Relaxed point defects in Mg4SnGe11Se24 (P2)

Each is one defect in a periodic cell, named by the atoms that it adds and removes. Nearby atoms may have rearranged, and its site needn't be the most stable one. Unless it was free, the lattice is the bulk crystal's, which may come from another functional.

One Se vacancy (Ge22Mg8Se47Sn2, charge +2), loosely relaxed in r2SCAN+rVV10:
79
Lattice="12.972 0 -0.8377 1.7329 11.2684 -6.8819 -1.7329 11.2684 6.8819" pbc="T T T"
Se 13.294 12.18 -6.896
Se 9.379 11.636 -5.798
Se 6.186 10.584 -5.435
Se 9.612 7.947 -4.715
Se 2.462 10.297 -4.265
Se 3.055 13.738 -4.333
Ge 10.16 10.193 -4.089
Ge 7.314 13.922 -3.978
Mg 7.289 6.721 -3.897
Ge 3.591 15.902 -3.672
Ge 4.739 10.201 -3.589
Se 11.677 13.651 -3.612
Ge 0.973 8.368 -3.358
Se 12.405 10.282 -3.371
Mg 0.911 12.463 -3.443
Se 5.843 4.572 -3.053
Se 5.905 15.962 -3.062
Se 5.293 8.055 -2.863
Se 8.551 10.559 -2.367
Se 11.828 6.238 -2.345
Se 5.374 11.858 -1.964
Se 2.037 5.077 -1.909
Se 2.049 16.274 -1.857
Se 8.652 14.418 -1.469
Se 8.052 6.55 -1.257
Se 7.979 17.924 -1.239
Se 2.162 8.874 -0.958
Se 2.163 20.087 -0.996
Se 8.783 3.149 -0.833
Se 1.551 12.273 -0.811
Sn 12.96 14.514 -0.825
Ge 9.146 12.273 -0.748
Ge 9.29 0.798 -0.572
Ge 10.332 6.71 -0.561
Ge 6.285 19.799 -0.64
Mg 6.355 4.399 -0.413
Ge 6.605 8.566 -0.447
Mg 6.591 15.655 -0.444
Ge 2.701 6.712 -0.272
Ge 2.652 17.95 -0.253
Ge 3.776 0.983 -0.15
Ge 3.837 12.209 -0.187
Se 11.418 12.256 -0.062
Mg 0.024 10.077 0.039
Mg 0.111 21.318 -0.003
Sn 0.041 3.28 0.064
Se 10.853 8.878 0.112
Se 10.781 20.337 0.168
Se 4.976 6.634 0.387
Se 4.941 17.826 0.382
Se 4.283 3.151 0.53
Se 4.427 14.393 0.536
Ge 9.508 18.475 0.474
Se 7.662 11.849 1.073
Se 10.729 16.545 1.121
Se 10.934 5.365 1.334
Ge 9.242 3.745 1.546
Se 4.445 10.613 1.504
Se 1.221 6.31 1.577
Se 1.172 17.597 1.585
Se 7.12 4.62 2.149
Se 7.831 8.026 2.092
Se 7.131 15.879 2.228
Ge 12.09 8.36 2.545
Se 1.211 13.79 2.456
Se 0.641 10.342 2.623
Mg 12.056 12.507 2.589
Ge 8.318 10.217 2.719
Ge 5.533 13.853 2.746
Mg 5.622 6.985 2.961
Ge 9.412 15.825 2.954
Ge 1.816 15.924 3.189
Ge 2.916 10.292 3.314
Se 10.579 10.298 3.44
Se 9.926 13.677 3.58
Se 3.458 8.082 3.958
Se 6.769 10.77 4.472
Se 3.568 11.926 4.918
Se -0.203 12.253 6.041

One Se vacancy (Ge22Mg8Se47Sn2, charge -2), relaxed in r2SCAN+rVV10:
79
Lattice="12.972 0 -0.8377 1.7329 11.2684 -6.8819 -1.7329 11.2684 6.8819" pbc="T T T"
Se 13.138 12.233 -6.879
Se 9.365 11.92 -5.733
Se 6.157 10.618 -5.373
Se 9.482 8.088 -4.866
Ge 13.766 8.282 -4.494
Se 2.375 10.325 -4.254
Mg 13.738 12.539 -4.254
Se 2.937 13.746 -4.331
Ge 10.004 10.239 -4.143
Mg 7.379 6.886 -3.86
Ge 7.332 13.989 -3.937
Ge 11.278 16.282 -3.817
Ge 3.478 15.912 -3.684
Ge 4.654 10.236 -3.561
Se 12.297 10.282 -3.505
Se 11.731 13.89 -3.349
Se 5.846 4.672 -3.019
Se 5.76 15.919 -3.02
Se 5.25 8.087 -2.852
Se 11.76 6.298 -2.499
Se 8.537 10.589 -2.295
Se 5.296 11.898 -1.951
Se 2.061 5.078 -1.906
Se 1.936 16.391 -1.896
Se 8.532 3.116 -1.431
Se 8.593 14.422 -1.372
Se 8.046 6.588 -1.253
Se 8.065 17.843 -1.215
Se 2.131 8.867 -0.964
Mg 12.959 10.037 -0.875
Sn 12.9 14.458 -0.866
Ge 10.589 17.727 -0.906
Se 2.154 20.153 -0.948
Sn 12.883 3.299 -0.781
Se 1.516 12.233 -0.818
Ge 9.137 0.991 -0.669
Ge 9.137 12.274 -0.675
Ge 10.375 6.599 -0.588
Ge 6.563 19.793 -0.491
Mg 6.501 4.397 -0.352
Ge 6.528 8.533 -0.41
Mg 6.497 15.686 -0.425
Ge 2.701 6.742 -0.278
Ge 2.684 17.996 -0.265
Ge 3.786 0.985 -0.146
Ge 3.787 12.283 -0.142
Se 11.412 12.205 0.004
Se 10.946 19.977 0.04
Mg 0.001 21.356 0.018
Se 10.887 8.765 0.14
Se 4.969 6.6 0.43
Se 4.968 17.875 0.401
Se 4.337 3.158 0.523
Se 4.334 14.455 0.512
Se 10.83 4.833 0.877
Se 7.638 11.844 1.137
Se 10.969 16.273 1.128
Se 1.157 6.276 1.515
Se 4.438 10.638 1.498
Se 1.222 17.571 1.579
Se 7.803 8.003 2.12
Se 7.142 4.625 2.212
Se 7.125 15.906 2.195
Se 0.657 10.312 2.615
Mg 12.076 12.545 2.637
Se 1.298 13.689 2.577
Ge 8.315 10.188 2.752
Ge 9.436 15.819 2.826
Ge 5.584 13.936 3.01
Mg 5.669 6.749 3.084
Ge 1.829 15.862 3.195
Ge 2.951 10.204 3.313
Ge -0.809 8.334 3.424
Se 10.599 10.289 3.429
Se 9.895 13.666 3.581
Se 3.497 8.039 3.951
Se 6.826 10.57 4.589
Se 3.598 11.834 4.959
Se -0.21 12.248 6.077

One Se vacancy (Ge22Mg8Se47Sn2, charge +3, atomic moments summing to 0.7 μB), loosely relaxed in r2SCAN+rVV10:
79
Lattice="12.972 0 -0.8377 1.7329 11.2684 -6.8819 -1.7329 11.2684 6.8819" pbc="T T T"
Se 13.288 12.184 -6.895
Se 9.395 11.671 -5.735
Se 6.178 10.538 -5.48
Se 9.613 7.937 -4.731
Se 2.46 10.29 -4.271
Se 3.045 13.753 -4.35
Ge 10.163 10.166 -4.071
Ge 7.313 13.938 -3.981
Mg 7.286 6.712 -3.899
Ge 3.583 15.91 -3.662
Ge 4.74 10.197 -3.607
Se 11.697 13.675 -3.6
Ge 0.975 8.369 -3.356
Se 12.407 10.275 -3.358
Mg 0.92 12.454 -3.443
Se 5.838 4.57 -3.057
Se 5.903 15.964 -3.065
Se 5.286 8.052 -2.873
Se 11.824 6.235 -2.354
Se 8.576 10.478 -2.31
Se 5.372 11.872 -1.998
Se 2.04 5.053 -1.875
Se 2.029 16.286 -1.86
Se 8.641 14.374 -1.515
Se 8.045 6.561 -1.261
Se 7.983 17.92 -1.248
Se 2.173 8.874 -0.961
Se 2.155 20.08 -1.013
Se 8.769 3.143 -0.829
Se 1.556 12.276 -0.816
Ge 9.147 12.24 -0.739
Ge 9.281 0.795 -0.557
Ge 10.326 6.703 -0.573
Ge 6.303 19.803 -0.641
Mg 6.597 15.651 -0.45
Mg 6.349 4.405 -0.417
Ge 6.582 8.567 -0.443
Ge 2.701 6.716 -0.258
Ge 3.778 0.972 -0.167
Ge 3.845 12.212 -0.203
Ge 2.655 17.939 -0.243
Se 11.419 12.267 -0.061
Mg 0.046 10.083 0.047
Sn 0.006 14.516 0.011
Mg 0.098 21.326 -0.008
Sn 0.028 3.288 0.065
Se 10.884 8.859 0.14
Se 10.79 20.332 0.19
Se 4.977 6.632 0.393
Se 4.945 17.834 0.377
Se 4.429 14.397 0.52
Ge 9.517 18.463 0.464
Se 4.283 3.135 0.552
Se 7.666 11.873 1.092
Se 10.72 16.512 1.094
Se 10.929 5.379 1.341
Ge 9.241 3.751 1.54
Se 4.464 10.606 1.48
Se 1.216 6.319 1.587
Se 1.159 17.598 1.586
Se 7.82 8.052 2.062
Se 7.118 4.621 2.155
Se 7.125 15.871 2.219
Se 1.208 13.802 2.452
Ge 12.11 8.394 2.561
Se 0.648 10.361 2.633
Mg 12.051 12.526 2.593
Ge 8.308 10.231 2.732
Ge 5.516 13.847 2.736
Ge 9.403 15.822 2.942
Mg 5.624 7.002 2.962
Ge 1.809 15.932 3.203
Ge 2.935 10.305 3.294
Se 10.577 10.306 3.439
Se 9.921 13.684 3.606
Se 3.461 8.099 3.959
Se 6.757 10.755 4.495
Se 3.571 11.94 4.903
Se -0.206 12.267 6.041

One Se vacancy (Ge22Mg8Se47Sn2, charge -1, atomic moments summing to 0.7 μB), relaxed in r2SCAN+rVV10:
79
Lattice="12.972 0 -0.8377 1.7329 11.2684 -6.8819 -1.7329 11.2684 6.8819" pbc="T T T"
Se 13.13 12.209 -6.866
Se 9.371 11.948 -5.71
Se 6.167 10.625 -5.383
Se 9.503 8.089 -4.874
Ge 13.806 8.28 -4.488
Se 2.382 10.324 -4.264
Mg 13.756 12.537 -4.251
Se 2.944 13.75 -4.329
Ge 10.003 10.24 -4.144
Mg 7.39 6.898 -3.868
Ge 7.298 13.972 -3.899
Ge 11.166 16.179 -3.794
Ge 3.476 15.916 -3.668
Ge 4.667 10.241 -3.57
Se 12.304 10.281 -3.528
Se 11.697 13.86 -3.325
Se 5.848 4.678 -3.029
Se 5.762 15.933 -3.015
Se 5.261 8.093 -2.856
Se 11.76 6.29 -2.468
Se 8.535 10.577 -2.295
Se 5.299 11.905 -1.959
Se 2.046 5.053 -1.898
Se 1.94 16.391 -1.875
Se 8.567 3.129 -1.417
Se 8.575 14.405 -1.382
Se 8.032 6.59 -1.252
Se 8.07 17.827 -1.232
Se 2.13 8.843 -0.994
Se 2.173 20.164 -0.96
Mg 12.971 10.024 -0.892
Ge 10.547 17.701 -0.934
Sn 12.87 3.253 -0.774
Se 1.517 12.236 -0.818
Sn 12.895 14.432 -0.804
Ge 9.128 0.991 -0.664
Ge 9.129 12.26 -0.674
Ge 10.345 6.631 -0.575
Ge 6.576 19.815 -0.49
Mg 6.504 4.391 -0.384
Ge 6.51 8.539 -0.416
Mg 6.487 15.664 -0.42
Ge 2.685 6.723 -0.272
Ge 2.702 18.008 -0.264
Ge 3.8 1.004 -0.145
Ge 3.792 12.283 -0.147
Se 11.41 12.188 -0.001
Se 10.985 19.917 -0.024
Mg 0.024 21.361 -0.001
Se 10.892 8.783 0.14
Se 4.962 6.597 0.422
Se 4.989 17.887 0.394
Se 4.346 3.176 0.529
Se 4.333 14.452 0.527
Se 10.809 4.92 0.991
Se 10.944 16.213 1.049
Se 7.644 11.848 1.151
Se 1.156 6.285 1.535
Se 4.441 10.63 1.483
Se 1.226 17.592 1.58
Se 7.814 8.003 2.125
Se 7.112 4.624 2.211
Se 7.124 15.913 2.195
Se 0.669 10.313 2.605
Mg 12.084 12.525 2.627
Se 1.289 13.714 2.554
Ge 8.32 10.188 2.767
Ge 9.432 15.84 2.822
Ge 5.587 13.937 3.007
Mg 5.653 6.786 3.068
Ge 1.828 15.887 3.197
Ge 2.961 10.219 3.306
Ge -0.786 8.337 3.434
Se 10.608 10.295 3.427
Se 9.926 13.691 3.57
Se 3.502 8.057 3.963
Se 6.822 10.566 4.6
Se 3.594 11.868 4.941
Se -0.203 12.273 6.074

One interstitial Mg atom (Ge22Mg9Se48Sn2, charge +2), loosely relaxed in r2SCAN+rVV10:
81
Lattice="12.972 0 -0.8377 1.7329 11.2684 -6.8819 -1.7329 11.2684 6.8819" pbc="T T T"
Se 13.165 12.188 -6.885
Se 9.304 11.807 -5.793
Se 6.123 10.569 -5.451
Se 9.441 8.032 -4.862
Se 2.975 13.73 -4.367
Ge 13.813 8.337 -4.331
Se 2.369 10.295 -4.296
Mg 13.807 12.476 -4.289
Ge 10.007 10.189 -4.171
Ge 11.069 15.859 -4.057
Mg 7.29 6.857 -3.87
Ge 7.338 13.886 -3.892
Ge 3.563 15.893 -3.698
Ge 4.643 10.138 -3.634
Se 12.28 10.286 -3.489
Se 11.641 13.695 -3.41
Se 5.834 15.868 -3.02
Se 5.167 7.999 -2.89
Se 11.775 6.361 -2.356
Se 8.52 10.579 -2.365
Se 11.737 17.505 -2.414
Se 5.322 11.79 -2.035
Se 1.974 5.082 -1.887
Se 2.033 16.329 -1.927
Se 8.606 14.412 -1.41
Se 7.952 6.567 -1.269
Se 8.659 3.178 -1.25
Se 7.992 17.822 -1.247
Sn 12.909 14.499 -0.968
Se 2.121 20.115 -1.025
Se 2.138 8.888 -0.948
Mg 12.913 10.006 -0.886
Se 1.475 12.21 -0.864
Ge 9.182 12.245 -0.769
Sn 12.921 3.236 -0.683
Ge 9.167 0.968 -0.595
Ge 10.222 6.709 -0.566
Ge 10.27 17.957 -0.586
Mg 6.364 4.358 -0.525
Ge 6.455 8.531 -0.421
Mg 6.502 15.598 -0.394
Ge 6.484 19.787 -0.381
Ge 2.651 6.728 -0.282
Ge 3.756 12.258 -0.34
Ge 2.685 17.978 -0.302
Ge 3.711 0.989 -0.146
Se 11.424 12.23 -0.034
Mg 0.002 21.273 -0.011
Se 10.777 8.856 0.126
Se 10.813 20.109 0.111
Se 4.92 6.562 0.397
Se 4.955 17.821 0.403
Se 4.304 3.134 0.53
Se 4.355 14.355 0.477
Se 7.615 11.664 0.943
Se 10.91 5.105 1.101
Se 10.972 16.341 1.052
Se 1.152 6.244 1.524
Se 1.149 17.601 1.496
Se 4.395 10.955 1.68
Se 7.71 7.989 2.047
Se 7.076 4.609 2.115
Se 7.168 15.981 2.218
Ge 12.059 8.291 2.554
Se 0.597 10.269 2.568
Mg 11.991 12.401 2.591
Se 1.155 13.808 2.569
Ge 8.289 10.138 2.691
Mg 3.756 13.342 2.833
Ge 9.437 16.063 2.822
Mg 5.588 6.805 3.014
Ge 7.082 13.569 3.202
Ge 1.748 16.018 3.207
Ge 2.832 10.049 3.294
Se 10.54 10.259 3.422
Se 9.725 13.78 3.441
Se 4.032 15.812 3.764
Se 3.429 7.933 3.966
Se 6.795 10.699 4.5
Se 3.534 11.694 4.969
Se -0.28 12.242 6.035

One interstitial Sn atom (Ge22Mg8Se48Sn3, charge +2), loosely relaxed in r2SCAN+rVV10:
81
Lattice="12.972 0 -0.8377 1.7329 11.2684 -6.8819 -1.7329 11.2684 6.8819" pbc="T T T"
Se 13.142 12.2 -6.908
Se 9.298 11.818 -5.756
Se 6.095 10.598 -5.388
Se 9.46 8.022 -4.882
Se 2.979 13.702 -4.361
Ge 13.796 8.329 -4.302
Se 2.337 10.291 -4.288
Mg 13.79 12.469 -4.319
Ge 9.994 10.169 -4.163
Ge 11.065 15.881 -4.064
Mg 7.298 6.96 -3.888
Ge 7.299 13.876 -3.879
Ge 3.56 15.864 -3.709
Ge 4.603 10.19 -3.588
Se 12.264 10.292 -3.488
Se 11.658 13.723 -3.391
Se 5.724 4.804 -3.067
Se 5.822 15.859 -2.999
Se 5.145 8.043 -2.886
Se 11.767 6.376 -2.353
Se 8.515 10.569 -2.351
Se 11.741 17.512 -2.418
Se 5.313 11.814 -1.98
Se 1.995 16.371 -1.979
Se 1.925 5.065 -1.934
Se 8.587 14.386 -1.421
Se 8.618 3.158 -1.271
Se 7.946 6.584 -1.283
Se 7.988 17.795 -1.261
Se 2.08 8.845 -0.982
Sn 12.973 14.49 -1.016
Se 2.114 20.118 -1.014
Mg 12.882 10.004 -0.886
Se 1.467 12.183 -0.888
Mg 12.953 21.272 -0.853
Ge 9.193 12.233 -0.754
Sn 12.925 3.24 -0.722
Ge 9.134 0.96 -0.582
Ge 10.209 6.724 -0.568
Ge 10.262 17.975 -0.599
Mg 6.364 4.398 -0.497
Ge 6.479 19.781 -0.464
Ge 6.416 8.535 -0.435
Mg 6.522 15.59 -0.352
Ge 2.624 6.689 -0.302
Ge 3.731 12.258 -0.299
Ge 2.676 17.976 -0.309
Ge 3.672 0.982 -0.096
Se 11.442 12.245 -0.032
Se 10.761 8.865 0.144
Se 10.789 20.125 0.091
Se 4.893 6.568 0.398
Se 4.244 14.448 0.374
Se 4.949 17.836 0.396
Se 4.29 3.143 0.508
Se 7.613 11.646 0.945
Se 10.93 16.321 1.004
Se 10.88 5.089 1.068
Se 1.151 6.231 1.524
Se 4.341 10.707 1.525
Se 1.118 17.6 1.472
Se 7.066 4.593 2.124
Se 7.701 7.978 2.051
Se 7.158 15.943 2.26
Ge 12.032 8.297 2.586
Se 0.59 10.252 2.573
Mg 12.094 12.417 2.574
Se 1.384 13.76 2.601
Ge 8.285 10.12 2.7
Ge 9.446 16.074 2.818
Sn 4.276 13.422 2.943
Mg 5.584 6.777 3.008
Ge 7.2 13.493 3.234
Ge 1.738 16.038 3.183
Ge 2.822 10.052 3.306
Se 10.534 10.291 3.421
Se 9.906 13.83 3.453
Se 3.438 7.925 3.955
Se 6.759 10.711 4.483
Se 3.519 11.514 5.121
Se -0.293 12.237 6.034

One interstitial Sn atom (Ge22Mg8Se48Sn3, charge +4), loosely relaxed in r2SCAN+rVV10:
81
Lattice="12.972 0 -0.8377 1.7329 11.2684 -6.8819 -1.7329 11.2684 6.8819" pbc="T T T"
Se 13.174 12.221 -6.87
Se 9.39 11.869 -5.731
Se 6.227 10.652 -5.449
Se 9.525 8.05 -4.819
Ge 13.785 8.277 -4.541
Se 3.066 13.681 -4.351
Se 2.348 10.334 -4.311
Mg 13.829 12.565 -4.288
Ge 10.112 10.189 -4.166
Ge 11.137 15.825 -4.018
Ge 7.358 13.973 -3.939
Mg 7.439 6.833 -3.839
Ge 4.628 10.232 -3.781
Ge 3.588 15.855 -3.711
Se 12.383 10.251 -3.458
Se 11.667 13.673 -3.341
Se 5.86 15.941 -3.052
Se 5.885 4.663 -3.034
Se 5.2 8.06 -3.031
Se 11.844 6.215 -2.432
Se 8.511 10.851 -2.431
Se 11.782 17.5 -2.388
Se 2.045 16.342 -1.958
Se 2.058 4.966 -1.946
Se 5.297 11.589 -1.843
Se 8.646 3.202 -1.41
Se 8.675 14.555 -1.351
Se 8.02 17.89 -1.273
Se 8.08 6.546 -1.223
Se 2.171 20.093 -0.954
Se 2.438 8.794 -0.915
Se 1.551 12.239 -0.849
Ge 5.074 8.983 -0.697
Ge 9.28 12.445 -0.699
Ge 9.183 1.072 -0.618
Ge 10.373 6.5 -0.61
Ge 10.286 17.896 -0.571
Mg 6.497 4.295 -0.434
Mg 6.499 15.686 -0.438
Ge 6.509 19.862 -0.422
Ge 2.695 6.526 -0.258
Ge 2.736 17.909 -0.279
Ge 3.835 1.031 -0.198
Sn 7.976 9.08 -0.244
Ge 3.767 12.355 -0.118
Sn 0.014 3.154 0.005
Se 10.715 8.768 0.026
Mg 0.08 10.132 -0.009
Se 11.488 12.221 0.005
Sn 0.018 14.51 0.005
Mg 0.03 21.36 -0.009
Se 10.866 20.08 0.103
Se 4.981 6.586 0.337
Se 4.998 17.885 0.428
Se 4.368 14.494 0.512
Se 4.37 3.183 0.565
Se 7.726 11.593 0.998
Se 10.993 4.974 1.118
Se 10.995 16.348 1.121
Se 1.193 6.255 1.549
Se 1.23 17.51 1.528
Se 4.505 10.776 1.582
Se 7.136 4.68 2.16
Se 7.825 8.079 2.217
Se 7.157 15.929 2.172
Se 1.341 13.689 2.488
Se 0.659 10.249 2.612
Ge 9.424 15.816 2.842
Mg 5.569 6.861 2.971
Ge 8.388 10.238 2.996
Ge 5.635 13.958 3.017
Ge 1.876 15.843 3.162
Ge 2.933 10.205 3.323
Se 10.681 10.323 3.456
Mg -0.805 12.558 3.45
Se 9.925 13.638 3.478
Ge -0.728 8.267 3.683
Se 3.502 8.061 4.002
Se 6.781 10.688 4.637
Se 3.614 11.889 4.896
Se -0.155 12.225 6.035

One interstitial Sn atom (Ge22Mg8Se48Sn3, charge -2), relaxed in r2SCAN+rVV10:
81
Lattice="12.972 0 -0.8377 1.7329 11.2684 -6.8819 -1.7329 11.2684 6.8819" pbc="T T T"
Se 13.256 12.193 -6.841
Se 9.358 11.792 -5.814
Se 6.156 10.27 -5.672
Se 9.448 8.019 -4.784
Se 2.859 13.888 -4.435
Se 2.454 10.341 -4.292
Ge 10.035 10.192 -4.151
Ge 11.047 15.897 -4.101
Ge 7.355 13.649 -3.96
Mg 7.317 6.815 -3.749
Ge 4.8 10.149 -3.746
Ge 0.905 8.37 -3.588
Ge 3.538 15.951 -3.605
Se 12.318 10.301 -3.507
Se 11.602 13.711 -3.536
Mg 0.892 12.516 -3.341
Se 5.856 15.733 -3.064
Se 5.159 8.022 -2.851
Se 5.363 12.188 -2.712
Se 11.686 17.56 -2.464
Se 11.741 6.323 -2.365
Se 8.559 10.548 -2.333
Se 2.065 16.313 -1.78
Se 1.967 5 -1.597
Se 8.64 14.397 -1.383
Se 8.812 3.165 -1.178
Se 7.899 6.615 -1.169
Se 7.987 17.797 -1.232
Se 2.151 20.21 -1.15
Se 2.121 8.889 -0.976
Sn 12.821 14.514 -1.018
Sn 12.854 3.393 -0.824
Se 1.526 12.37 -0.784
Ge 9.151 12.231 -0.712
Ge 9.279 0.908 -0.611
Ge 10.192 6.725 -0.591
Ge 4.039 11.797 -0.602
Ge 10.266 17.98 -0.582
Mg 6.485 4.271 -0.507
Mg 6.526 15.588 -0.404
Ge 2.595 18.107 -0.26
Ge 6.411 19.704 -0.322
Ge 3.784 0.83 -0.199
Ge 2.518 6.756 -0.155
Mg 0.053 10.205 -0.066
Ge 6.259 8.603 -0.014
Se 10.834 8.892 0.033
Se 11.412 12.227 -0.012
Mg 0.052 21.319 -0.015
Se 10.802 20.156 0.082
Se 4.538 14.097 0.213
Se 4.838 6.494 0.44
Se 4.869 17.772 0.542
Se 4.424 2.948 0.576
Se 7.55 11.748 0.997
Se 10.923 5.175 1.106
Se 10.989 16.392 1.063
Se 0.841 17.764 1.246
Se 1.122 6.439 1.75
Se 4.576 10.324 1.724
Se 7.071 4.646 2.106
Se 7.707 7.997 2.11
Se 7.214 15.977 2.23
Ge 12.079 8.388 2.435
Sn 3.186 13.217 2.427
Se 0.743 10.32 2.563
Se 0.734 14.383 2.622
Ge 8.257 10.211 2.702
Ge 9.493 15.932 2.84
Mg 5.53 6.708 3.04
Ge 6.29 13.874 3.347
Ge 1.809 16.61 3.345
Ge 3 9.857 3.361
Se 10.535 10.306 3.397
Se 9.925 13.72 3.438
Mg -0.868 12.465 3.451
Se 4.279 15.401 3.775
Se 3.38 7.724 4.177
Se 6.821 10.642 4.565
Se 3.614 11.571 4.992
Se -0.227 12.297 6.075

One interstitial Sn atom (Ge22Mg8Se48Sn3, charge -4), relaxed in r2SCAN+rVV10:
81
Lattice="12.972 0 -0.8377 1.7329 11.2684 -6.8819 -1.7329 11.2684 6.8819" pbc="T T T"
Se 13.165 12.093 -6.879
Se 6.307 10.297 -6.007
Se 9.356 11.957 -5.778
Se 9.275 8.234 -4.913
Ge 13.258 7.952 -4.585
Se 3.029 13.66 -4.355
Se 2.537 10.228 -4.254
Ge 9.952 10.319 -4.125
Ge 11.121 15.605 -3.967
Ge 4.984 10.98 -3.89
Mg 7.317 6.831 -3.754
Ge 7.389 13.902 -3.816
Se 12.284 10.138 -3.555
Ge 3.546 15.802 -3.618
Mg 0.868 12.329 -3.445
Se 11.599 13.433 -3.301
Sn 3.11 7.727 -3.248
Se 5.823 4.682 -3.002
Se 11.754 6.654 -2.989
Se 5.648 8.687 -2.99
Se 5.852 15.913 -3.048
Se 11.773 17.386 -2.497
Se 8.481 10.687 -2.296
Se 2.151 16.24 -1.799
Se 5.541 12.13 -1.597
Se 8.709 3.246 -1.305
Se 8.636 14.523 -1.289
Se 2.008 4.655 -1.245
Se 7.99 17.81 -1.242
Se 2.163 20.23 -1.233
Se 7.975 6.684 -1.131
Mg 12.862 9.994 -0.911
Se 1.609 12.174 -0.85
Ge 9.182 1.062 -0.655
Sn 12.852 3.294 -0.677
Ge 10.419 6.286 -0.714
Se 2.117 8.758 -0.723
Ge 9.143 12.333 -0.663
Ge 10.267 17.79 -0.745
Mg 6.505 4.467 -0.469
Ge 3.947 0.917 -0.369
Mg 6.395 15.653 -0.403
Ge 2.727 18.135 -0.442
Ge 6.392 20.128 -0.409
Ge 6.548 8.623 -0.251
Ge 3.86 12.453 -0.066
Ge 2.534 6.565 -0.002
Se 10.889 8.602 0.014
Se 11.383 12.135 0.047
Se 10.764 19.982 0.016
Sn 0.053 14.356 0.087
Mg 0.136 21.261 0.073
Se 4.911 6.589 0.425
Se 4.979 18.004 0.356
Se 4.557 2.976 0.589
Se 4.225 14.62 0.745
Se 11.034 16.208 0.903
Se 7.597 11.846 1.1
Se 1.096 17.554 1.078
Se 11.03 4.948 1.408
Se 4.439 10.671 1.432
Se 1.109 6.343 1.876
Se 7.762 8.111 2.139
Se 7.13 4.596 2.192
Se 7.182 16.017 2.163
Ge 12.015 8.258 2.387
Se 0.608 10.276 2.508
Se 1.139 13.742 2.576
Ge 9.523 15.933 2.714
Ge 8.296 10.303 2.811
Mg 5.637 6.871 3.034
Ge 5.623 14.089 3.05
Ge 2.908 10.249 3.172
Ge 1.567 16.024 3.362
Se 10.578 10.254 3.472
Mg -0.881 12.434 3.515
Se 9.971 13.8 3.533
Se 3.521 8.15 3.957
Se 6.799 10.638 4.645
Se 3.553 12.081 4.571
Se -0.156 12.281 6.105

One interstitial Sn atom (Ge22Mg8Se48Sn3, charge +3, atomic moments summing to 0.7 μB), loosely relaxed in r2SCAN+rVV10:
81
Lattice="12.972 0 -0.8377 1.7329 11.2684 -6.8819 -1.7329 11.2684 6.8819" pbc="T T T"
Se 13.183 12.218 -6.876
Se 9.406 11.877 -5.766
Se 6.228 10.648 -5.438
Se 9.527 8.068 -4.823
Ge 13.802 8.279 -4.526
Se 2.368 10.326 -4.305
Mg 13.834 12.546 -4.281
Se 3.065 13.671 -4.343
Ge 10.125 10.217 -4.189
Ge 11.139 15.823 -4.02
Ge 7.36 13.974 -3.903
Mg 7.452 6.84 -3.816
Ge 4.65 10.234 -3.743
Ge 3.586 15.842 -3.705
Se 12.389 10.254 -3.47
Se 11.669 13.669 -3.342
Se 5.889 4.662 -3.029
Se 5.198 8.057 -3.017
Se 5.86 15.955 -3.048
Se 8.546 10.902 -2.479
Se 11.859 6.223 -2.426
Se 11.798 17.479 -2.377
Se 2.059 4.939 -1.954
Se 5.317 11.68 -1.877
Se 2.056 16.333 -1.942
Se 8.659 3.188 -1.411
Se 8.671 14.552 -1.352
Se 8.021 17.898 -1.281
Se 8.104 6.482 -1.226
Se 2.162 20.089 -0.956
Se 2.304 8.749 -0.925
Se 1.554 12.214 -0.842
Ge 9.196 1.05 -0.657
Ge 4.991 8.999 -0.665
Ge 9.271 12.429 -0.699
Ge 10.38 6.502 -0.605
Ge 10.288 17.903 -0.576
Mg 6.51 4.292 -0.43
Mg 6.507 15.697 -0.436
Ge 6.514 19.869 -0.419
Ge 2.663 6.503 -0.256
Sn 7.903 9.064 -0.292
Ge 2.74 17.913 -0.272
Ge 3.839 1.031 -0.176
Ge 3.78 12.357 -0.131
Sn 0.019 3.158 0.006
Se 10.721 8.764 0.029
Mg 0.038 10.091 -0.007
Se 11.486 12.218 0.004
Sn 0.029 14.488 -0.003
Mg 0.033 21.365 -0.005
Se 10.872 20.083 0.097
Se 4.95 6.57 0.333
Se 5.003 17.896 0.44
Se 4.378 14.499 0.51
Se 4.375 3.182 0.57
Se 7.725 11.688 1.037
Se 10.995 4.965 1.119
Se 10.992 16.345 1.11
Se 1.231 17.498 1.53
Se 1.183 6.246 1.569
Se 4.484 10.805 1.603
Se 7.135 4.679 2.166
Se 7.84 8.061 2.214
Se 7.171 15.936 2.172
Se 1.354 13.675 2.486
Se 0.651 10.253 2.618
Ge 9.44 15.827 2.848
Ge 8.381 10.234 2.936
Mg 5.567 6.883 2.953
Ge 5.654 13.962 3.012
Ge 1.886 15.83 3.16
Ge 2.921 10.222 3.334
Mg -0.797 12.548 3.446
Se 10.67 10.33 3.457
Se 9.954 13.655 3.489
Ge -0.763 8.285 3.667
Se 3.499 8.073 4.003
Se 6.795 10.665 4.612
Se 3.614 11.889 4.917
Se -0.148 12.223 6.041
